Relaxed structures from a DFT study of NH2 adsorbed on Si-terminated C54-TiSi2(111)

They can include metastable forms and reference structures, such as a clean host or a free molecule. Learned potentials proposed many of the starting structures, and made any amorphous part.

A slab (H2NSi48Ti24), relaxed in rev-vdW-DF2 with the first 30 atoms held:
75
Lattice="11.8869 0 0 -3.2621 11.4608 0 0 0 22.5" pbc="T T F"
Si 0.07 2.651 6
Si 6.014 2.651 6
Si 2.945 6.471 6
Si 8.889 6.471 6
Si -0.123 10.292 6
Si 5.82 10.292 6
Si 3.042 1.896 6.934
Si 8.986 1.896 6.934
Si -0.026 5.716 6.934
Si 5.917 5.716 6.934
Si 2.849 9.536 6.934
Si 8.792 9.536 6.934
Ti 5.072 0.384 7.256
Ti 11.016 0.384 7.256
Ti 2.004 4.204 7.256
Ti 7.947 4.204 7.256
Ti -1.065 8.024 7.256
Ti 4.879 8.024 7.256
Ti -0.968 3.448 8.19
Ti 4.975 3.448 8.19
Ti 1.907 7.269 8.19
Ti 7.85 7.269 8.19
Ti -1.162 11.089 8.19
Ti 4.782 11.089 8.19
Si 1.062 1.936 8.512
Si 7.005 1.936 8.512
Si 3.937 5.757 8.512
Si 9.88 5.757 8.512
Si 0.868 9.577 8.512
Si 6.812 9.577 8.512
Si 3.798 8.839 9.448
Si 3.995 1.205 9.461
Si 9.941 1.214 9.457
Si 0.929 5.023 9.455
Si 6.869 5.029 9.455
Si -2.135 8.855 9.458
Si 2.923 3.45 9.728
Si 8.86 3.455 9.723
Si -0.145 7.268 9.732
Si 5.788 7.276 9.721
Si 2.727 11.086 9.721
Si 8.667 11.093 9.743
Si -0.053 2.684 10.542
Si 5.88 2.701 10.539
Si 8.776 6.514 10.543
Si -0.234 10.341 10.545
Si 2.812 6.509 10.552
Si 5.711 10.376 10.58
Ti 1.986 1.177 11.133
Ti 7.916 1.201 11.09
Ti -1.071 4.999 11.118
Ti 4.864 4.997 11.123
Ti 1.813 8.825 11.126
Ti 7.738 8.823 11.121
Ti 4.957 0.428 11.9
Ti 10.877 0.445 11.949
Ti 1.868 4.262 11.891
Ti 7.804 4.256 11.894
Ti 4.737 8.042 11.903
Ti -1.198 8.076 11.899
Si 9.763 2.752 12.236
Si 6.705 6.535 12.221
Si -2.301 10.374 12.229
Si 3.726 10.405 12.234
Si 3.822 2.735 12.254
Si 0.76 6.567 12.259
Si 0.209 2.647 12.902
Si 6.16 2.597 12.897
Si 3.095 6.408 12.921
Si 9.036 6.41 12.908
Si 6.049 9.957 12.926
Si 0.035 10.223 12.905
N 6.792 11.213 13.973
H 9.427 0.407 14.447
H 7.524 10.899 14.616

A slab (H2NSi48Ti24), relaxed in rev-vdW-DF2 with the first 30 atoms held:
75
Lattice="11.8869 0 0 -3.2621 11.4608 0 0 0 22.5" pbc="T T F"
Si 0.07 2.651 6
Si 6.014 2.651 6
Si 2.945 6.471 6
Si 8.889 6.471 6
Si -0.123 10.292 6
Si 5.82 10.292 6
Si 3.042 1.896 6.934
Si 8.986 1.896 6.934
Si -0.026 5.716 6.934
Si 5.917 5.716 6.934
Si 2.849 9.536 6.934
Si 8.792 9.536 6.934
Ti 5.072 0.384 7.256
Ti 11.016 0.384 7.256
Ti 2.004 4.204 7.256
Ti 7.947 4.204 7.256
Ti -1.065 8.024 7.256
Ti 4.879 8.024 7.256
Ti -0.968 3.448 8.19
Ti 4.975 3.448 8.19
Ti 1.907 7.269 8.19
Ti 7.85 7.269 8.19
Ti -1.162 11.089 8.19
Ti 4.782 11.089 8.19
Si 1.062 1.936 8.512
Si 7.005 1.936 8.512
Si 3.937 5.757 8.512
Si 9.88 5.757 8.512
Si 0.868 9.577 8.512
Si 6.812 9.577 8.512
Si 3.992 1.215 9.453
Si 9.94 1.214 9.468
Si 0.928 5.035 9.45
Si 6.859 5.049 9.45
Si -2.143 8.848 9.456
Si 3.799 8.855 9.455
Si 2.928 3.464 9.737
Si -0.148 7.277 9.728
Si 5.789 7.283 9.736
Si 2.717 11.089 9.724
Si 8.669 11.093 9.732
Si 8.832 3.465 9.76
Si -0.006 2.715 10.501
Si 5.911 2.716 10.516
Si 2.83 6.524 10.539
Si 8.765 6.499 10.525
Si -0.246 10.339 10.536
Si 5.698 10.339 10.538
Ti 1.99 1.178 11.118
Ti 7.929 1.181 11.112
Ti -1.059 4.998 11.13
Ti 4.867 5 11.141
Ti 1.796 8.827 11.119
Ti 7.739 8.819 11.132
Ti 10.875 0.446 11.899
Ti 4.91 0.452 11.883
Ti 1.849 4.293 11.88
Ti -1.19 8.108 11.884
Ti 4.714 8.102 11.893
Ti 7.784 4.284 11.993
Si -2.334 10.384 12.249
Si 3.742 2.743 12.28
Si 0.728 6.581 12.27
Si 6.644 6.58 12.276
Si 3.605 10.405 12.255
Si 9.727 2.717 12.392
Si 0.213 2.594 12.85
Si 6.041 2.624 12.862
Si 3.061 6.443 12.899
Si 8.954 6.569 12.868
Si 0.002 10.259 12.898
Si 5.943 10.259 12.895
N 8.918 3.474 13.83
H 9.469 4.147 14.368
H 8.41 2.858 14.467
